Computed properties of Nb4Ta5 (P-3m1)

This crystal was derived from Nb4Mo5 (P-3m1; itself a constructed crystal) by replacing Mo by Ta.

How was it computed?
Structure relaxed by r2SCAN in our DFT code. Relaxed separately: PBEsol (our DFT code).

Computing times, on virtual CPUs of a shared AMD EPYC server
Method | k-points | One run
r2SCAN (our DFT code) | 8×8×4 | 50 s on 1 CPU
PBEsol (our DFT code) | 8×8×4 | 49 s on 1 CPU
rSCAN (VASP) | 8×8×4 | not given
HSE06 (our DFT code) | 8×8×4 | 62 s on 8 CPUs
One run is the wall time to compute the 9-atom cell from scratch, at fixed geometry with those k-points, plus any analysis of its bands, orbitals and charges, which differs between methods.

The resistivity is only the part that phonons cause in a perfect, ordered crystal, by the Boltzmann equation with harmonic phonons and no thermal expansion. In tests, half of 74 compounds measured 1.1 to 2 times r2SCAN's value, or 1.2 to 2.1 times PBEsol's, in part from their defects. A quarter measured more, carbides often several times as much, and a few about a third less than was computed. Spin-orbit coupling is left out, and can matter with Ta: in tests with Ta, W, Re, Ir and Pt, leaving it out put the resistivity 4 to 36% low. With a mean free path under about 3 nm a real metal's resistivity begins to saturate. That is left out, and may be why PBEsol puts titanium's and vanadium's about 25% high. Vanadium's is 60% high in r2SCAN, which makes its coupling too strong. The mean over directions is the inverse of the mean conductivity, and is near a polycrystal's value.

What does the calculation predict?
Property | Method and value
Formation energy (eV/atom) | r2SCAN gives 0.002, PBEsol gives −0.002
Volume per atom (Å³) | r2SCAN gives 18.02, PBEsol gives 17.59
Resistivity from phonons at 300 K (mean over directions), in μΩ cm | r2SCAN gives 23.6, PBEsol gives 19.1
Bulk modulus (GPa) | PBEsol gives 199

It has no band gap in r2SCAN, and the states at the Fermi level are mainly Ta d and Nb d. It has none in HSE06 either.

What is known of its stability?
At 0 K, r2SCAN finds no imaginary vibration in a supercell of 162 atoms.

Where are the atoms?
The crystal is trigonal (P-3m1). Its primitive cell in POSCAR format:
Nb4Ta5
1.0
4.6778 0 0
-2.3389 4.0511 0
0 0 8.5579
Nb Ta
4 5
Direct
0 0 0.3351
0 0 0.6649
0.3333 0.6667 0.1081
0.6667 0.3333 0.8919
0 0 0
0.3333 0.6667 0.4399
0.6667 0.3333 0.5601
0.3333 0.6667 0.7744
0.6667 0.3333 0.2256